Relaxed structures from a DFT study of the Σ7 (111) twist grain boundary in fcc Cu

They can include metastable forms and reference structures, such as a clean host or a free molecule. Learned potentials proposed many of the starting structures, and made any amorphous part.

One form of the boundary (Cu91), relaxed in r2SCAN:
91
Lattice="6.6894 0 -0.0001 3.3447 5.7932 -0.0002 0.0002 0.0392 27.0619" pbc="T T T"
Cu 0 0 0
Cu 1.913 1.656 0.001
Cu 6.212 2.48 -0.001
Cu 3.822 3.313 0.001
Cu 8.121 4.136 -0.001
Cu 5.734 4.965 0.003
Cu 2.87 0.551 2.063
Cu 7.172 1.38 2.065
Cu 4.776 2.208 2.06
Cu 2.387 3.038 2.069
Cu 6.688 3.856 2.065
Cu 4.299 4.693 2.066
Cu 8.6 5.517 2.061
Cu 1.449 0.277 4.132
Cu 5.739 1.109 4.112
Cu 3.34 1.933 4.126
Cu 7.646 2.757 4.145
Cu 5.242 3.591 4.126
Cu 2.867 4.425 4.135
Cu 7.165 5.221 4.121
Cu 4.303 0.78 6.126
Cu 0.042 0.06 6.181
Cu 1.9 1.649 6.22
Cu 6.159 2.527 6.179
Cu 3.785 3.294 6.202
Cu 8.173 4.133 6.217
Cu 5.741 4.941 6.226
Cu 1.9 0.302 8.342
Cu 2.396 2.803 8.337
Cu 4.829 3.611 8.345
Cu 4.304 1.171 8.437
Cu 6.732 1.89 8.381
Cu 7.129 4.449 8.36
Cu 9.503 5.217 8.383
Cu 3.34 0.018 10.436
Cu 1.449 1.673 10.432
Cu 3.82 2.523 10.442
Cu 6.212 3.319 10.427
Cu 8.587 4.153 10.438
Cu 4.301 4.987 10.417
Cu 5.738 0.841 10.451
Cu 0.482 0.569 12.498
Cu 2.871 1.401 12.501
Cu 5.256 2.226 12.503
Cu 7.644 3.05 12.499
Cu 3.343 3.888 12.498
Cu 5.732 4.706 12.492
Cu 8.119 5.536 12.505
Cu 1.915 0.296 14.557
Cu 4.302 1.126 14.57
Cu 6.691 1.944 14.564
Cu 2.39 2.782 14.563
Cu 4.778 3.606 14.559
Cu 7.164 4.431 14.561
Cu 9.552 5.263 14.564
Cu 5.733 0.845 16.645
Cu 1.447 1.679 16.624
Cu 3.822 2.513 16.635
Cu 6.214 3.309 16.62
Cu 8.585 4.158 16.63
Cu 4.296 4.991 16.611
Cu 6.694 5.814 16.625
Cu 5.73 4.661 18.625
Cu 0.531 0.615 18.678
Cu 2.905 1.382 18.702
Cu 5.205 2.221 18.717
Cu 7.638 3.029 18.725
Cu 3.302 3.942 18.681
Cu 8.134 5.53 18.72
Cu 4.293 0.891 20.836
Cu 1.861 1.699 20.845
Cu 8.134 4.183 20.842
Cu 6.249 2.538 20.86
Cu 3.875 3.305 20.883
Cu 5.731 5.052 20.936
Cu 9.992 5.771 20.881
Cu 2.869 0.611 22.941
Cu 7.167 1.407 22.927
Cu 4.792 2.241 22.936
Cu 2.388 3.075 22.917
Cu 6.694 3.899 22.936
Cu 8.585 5.555 22.93
Cu 4.295 4.723 22.95
Cu 1.434 0.315 25.001
Cu 5.735 1.139 24.996
Cu 3.346 1.976 24.997
Cu 7.647 2.794 24.993
Cu 5.258 3.624 25.002
Cu 2.862 4.452 24.997
Cu 7.164 5.281 24.999
Cu 4.3 0.867 27.059

The boundary's supercell (Cu273), relaxed in r2SCAN:
273
Lattice="10.0342 5.7932 0 -10.0342 5.7932 0 -5.7701 1.8469 27.0566" pbc="T T T"
Cu -0.238 1.243 0
Cu -2.627 2.068 0.002
Cu -5.017 2.897 0
Cu 1.672 2.897 0
Cu -0.718 3.726 -0.002
Cu 5.972 3.725 -0.002
Cu -3.106 4.55 0
Cu 3.583 4.55 0
Cu -5.494 5.38 0.003
Cu 1.195 5.38 0.002
Cu 7.885 5.38 0.002
Cu -7.885 6.207 -0.002
Cu -1.195 6.207 -0.002
Cu 5.494 6.207 -0.003
Cu -3.583 7.036 0
Cu 3.106 7.036 0
Cu -5.972 7.861 0.002
Cu 0.718 7.861 0.002
Cu -1.672 8.69 0
Cu 2.627 9.519 -0.002
Cu 0.238 10.344 0
Cu -1.67 0.968 2.069
Cu 0.234 2.625 2.065
Cu -2.154 3.449 2.069
Cu 4.536 3.449 2.069
Cu -4.54 4.272 2.067
Cu 2.149 4.272 2.067
Cu -6.926 5.107 2.065
Cu -0.236 5.107 2.065
Cu 6.453 5.107 2.065
Cu -9.318 5.932 2.059
Cu -2.629 5.932 2.059
Cu 4.06 5.932 2.059
Cu -5.014 6.762 2.07
Cu 1.675 6.762 2.069
Cu -7.407 7.584 2.067
Cu -0.717 7.584 2.067
Cu 5.972 7.585 2.067
Cu -3.111 8.418 2.065
Cu 3.578 8.418 2.065
Cu 1.191 9.243 2.069
Cu -1.195 10.065 2.067
Cu 1.18 1.526 4.117
Cu -1.203 2.358 4.143
Cu -3.592 3.16 4.141
Cu 3.097 3.16 4.141
Cu -5.974 4.005 4.133
Cu 0.715 4.005 4.133
Cu -8.354 4.835 4.119
Cu -1.665 4.835 4.119
Cu 5.025 4.835 4.119
Cu -4.06 5.643 4.122
Cu 2.629 5.643 4.121
Cu -6.436 6.487 4.138
Cu 0.254 6.487 4.138
Cu 6.943 6.487 4.138
Cu -2.165 7.319 4.117
Cu 4.525 7.319 4.117
Cu -4.548 8.151 4.143
Cu 2.141 8.151 4.143
Cu -0.248 8.954 4.141
Cu -2.63 9.798 4.133
Cu -0.716 11.436 4.121
Cu -7.888 6.274 6.146
Cu -1.199 6.274 6.146
Cu 5.491 6.274 6.146
Cu -0.292 1.197 6.162
Cu -2.632 2.079 6.237
Cu -5.067 2.902 6.214
Cu 1.623 2.902 6.214
Cu -0.695 3.757 6.212
Cu -3.047 4.519 6.164
Cu 3.642 4.519 6.164
Cu -5.478 5.36 6.217
Cu 1.211 5.36 6.217
Cu -3.637 6.99 6.162
Cu 3.052 6.99 6.162
Cu -5.977 7.873 6.237
Cu 0.712 7.873 6.237
Cu -1.722 8.695 6.214
Cu -4.04 9.55 6.212
Cu 2.649 9.55 6.212
Cu 0.297 10.312 6.164
Cu -2.133 11.153 6.217
Cu -2.149 0.797 8.344
Cu -1.735 3.257 8.345
Cu -5.989 4.08 8.324
Cu 0.701 4.08 8.324
Cu -5.494 6.59 8.344
Cu 1.196 6.59 8.344
Cu -5.079 9.05 8.345
Cu 1.61 9.05 8.345
Cu -2.644 9.873 8.324
Cu -4.052 2.398 8.351
Cu -3.652 4.961 8.395
Cu 3.037 4.961 8.395
Cu -7.907 5.676 8.415
Cu -1.218 5.676 8.415
Cu 5.472 5.676 8.415
Cu -9.753 7.435 8.399
Cu -3.064 7.435 8.399
Cu 3.626 7.435 8.399
Cu -7.397 8.191 8.351
Cu -0.707 8.191 8.351
Cu -0.308 10.755 8.395
Cu -2.645 2.156 10.429
Cu -0.264 3.002 10.42
Cu -4.564 3.804 10.418
Cu 2.126 3.804 10.418
Cu -8.871 4.635 10.444
Cu -2.181 4.635 10.444
Cu 4.508 4.635 10.444
Cu -6.452 5.467 10.424
Cu 0.237 5.467 10.424
Cu -10.766 6.311 10.439
Cu -4.076 6.311 10.439
Cu 2.613 6.311 10.439
Cu -8.37 7.119 10.443
Cu -1.681 7.119 10.442
Cu 5.009 7.119 10.442
Cu -5.99 7.95 10.429
Cu 0.7 7.95 10.429
Cu -3.608 8.795 10.419
Cu 3.081 8.795 10.419
Cu -1.219 9.597 10.418
Cu -3.108 11.26 10.424
Cu -1.213 1.892 12.494
Cu -5.516 2.716 12.491
Cu -3.128 3.539 12.498
Cu -7.423 4.372 12.494
Cu -0.734 4.372 12.494
Cu -5.031 5.197 12.493
Cu 1.659 5.197 12.493
Cu -9.335 6.025 12.501
Cu -2.646 6.025 12.501
Cu 4.044 6.025 12.501
Cu -6.944 6.85 12.497
Cu -0.255 6.85 12.497
Cu 6.435 6.85 12.497
Cu -4.558 7.685 12.494
Cu 2.132 7.685 12.493
Cu -8.86 8.509 12.491
Cu -2.171 8.509 12.491
Cu -6.473 9.332 12.498
Cu 0.216 9.332 12.498
Cu -4.079 10.165 12.494
Cu -1.686 10.99 12.493
Cu -4.084 2.443 14.564
Cu -1.691 3.268 14.563
Cu -5.986 4.102 14.559
Cu 0.703 4.102 14.559
Cu -3.599 4.924 14.566
Cu 3.09 4.924 14.566
Cu -7.902 5.748 14.563
Cu -1.212 5.748 14.563
Cu -12.205 6.583 14.56
Cu -5.516 6.583 14.56
Cu 1.174 6.583 14.56
Cu -9.814 7.409 14.556
Cu -3.124 7.409 14.556
Cu 3.565 7.409 14.556
Cu -7.429 8.237 14.564
Cu -0.739 8.237 14.564
Cu -5.036 9.062 14.563
Cu 1.653 9.062 14.563
Cu -2.642 9.895 14.559
Cu -0.255 10.718 14.566
Cu -4.557 11.542 14.563
Cu -2.662 2.173 16.633
Cu -4.551 3.836 16.639
Cu -8.851 4.639 16.637
Cu -2.162 4.639 16.637
Cu -6.47 5.484 16.628
Cu 0.22 5.484 16.628
Cu -10.779 6.314 16.614
Cu -4.089 6.314 16.614
Cu 2.6 6.314 16.614
Cu -8.383 7.122 16.618
Cu -1.694 7.122 16.618
Cu 4.996 7.122 16.618
Cu -6.007 7.966 16.633
Cu 0.682 7.966 16.633
Cu -10.278 8.799 16.613
Cu -3.589 8.799 16.613
Cu 3.101 8.799 16.613
Cu -7.896 9.629 16.639
Cu -1.206 9.629 16.639
Cu -5.506 10.432 16.637
Cu -3.125 11.277 16.628
Cu -11.242 7.757 18.642
Cu -4.552 7.757 18.642
Cu 2.137 7.757 18.642
Cu -5.462 2.679 18.661
Cu -3.126 3.56 18.732
Cu -7.38 4.383 18.711
Cu -0.691 4.383 18.711
Cu -5.063 5.243 18.706
Cu 1.627 5.243 18.706
Cu -9.396 5.998 18.658
Cu -2.707 5.998 18.658
Cu 3.983 5.998 18.658
Cu -6.966 6.843 18.713
Cu -0.276 6.843 18.713
Cu -8.807 8.472 18.661
Cu -2.118 8.472 18.661
Cu -6.471 9.354 18.732
Cu 0.219 9.354 18.732
Cu -4.036 10.176 18.712
Cu -1.718 11.036 18.706
Cu -3.621 12.636 18.713
Cu -3.637 2.28 20.839
Cu -8.419 3.883 20.845
Cu -1.73 3.883 20.845
Cu -4.048 4.738 20.843
Cu -6.483 5.561 20.82
Cu 0.207 5.561 20.82
Cu -6.982 8.073 20.839
Cu -0.292 8.073 20.839
Cu -5.075 9.676 20.845
Cu -7.393 10.531 20.843
Cu -0.703 10.531 20.843
Cu -3.138 11.354 20.82
Cu -6.067 3.121 20.892
Cu -8.823 6.444 20.894
Cu -2.133 6.444 20.894
Cu -11.261 7.159 20.91
Cu -4.571 7.159 20.91
Cu 2.118 7.159 20.91
Cu -9.412 8.914 20.892
Cu -2.723 8.914 20.892
Cu -5.478 12.237 20.894
Cu -5.055 1.997 22.935
Cu -3.14 3.635 22.924
Cu -5.522 4.48 22.915
Cu -7.911 5.283 22.914
Cu -1.222 5.283 22.913
Cu -10.295 6.114 22.94
Cu -3.605 6.114 22.94
Cu -12.713 6.946 22.919
Cu -6.024 6.946 22.919
Cu 0.666 6.946 22.919
Cu -8.399 7.791 22.935
Cu -1.71 7.79 22.935
Cu -10.795 8.598 22.938
Cu -4.105 8.598 22.938
Cu 2.584 8.598 22.938
Cu -6.485 9.428 22.924
Cu 0.204 9.428 22.924
Cu -8.867 10.273 22.915
Cu -2.178 10.273 22.915
Cu -4.567 11.076 22.913
Cu -6.95 11.908 22.94
Cu -4.575 3.368 24.99
Cu -6.961 4.191 24.988
Cu -9.349 5.015 24.992
Cu -2.659 5.015 24.992
Cu -11.742 5.849 24.99
Cu -5.053 5.849 24.99
Cu 1.637 5.849 24.99
Cu -7.445 6.672 24.987
Cu -0.756 6.672 24.987
Cu -9.831 7.502 24.997
Cu -3.141 7.502 24.997
Cu 3.548 7.502 24.997
Cu -12.223 8.326 24.992
Cu -5.534 8.326 24.992
Cu 1.156 8.326 24.992
Cu -7.919 9.161 24.99
Cu -1.23 9.161 24.99
Cu -10.306 9.984 24.988
Cu -3.616 9.984 24.988
Cu -6.004 10.808 24.992
Cu -4.101 12.465 24.987
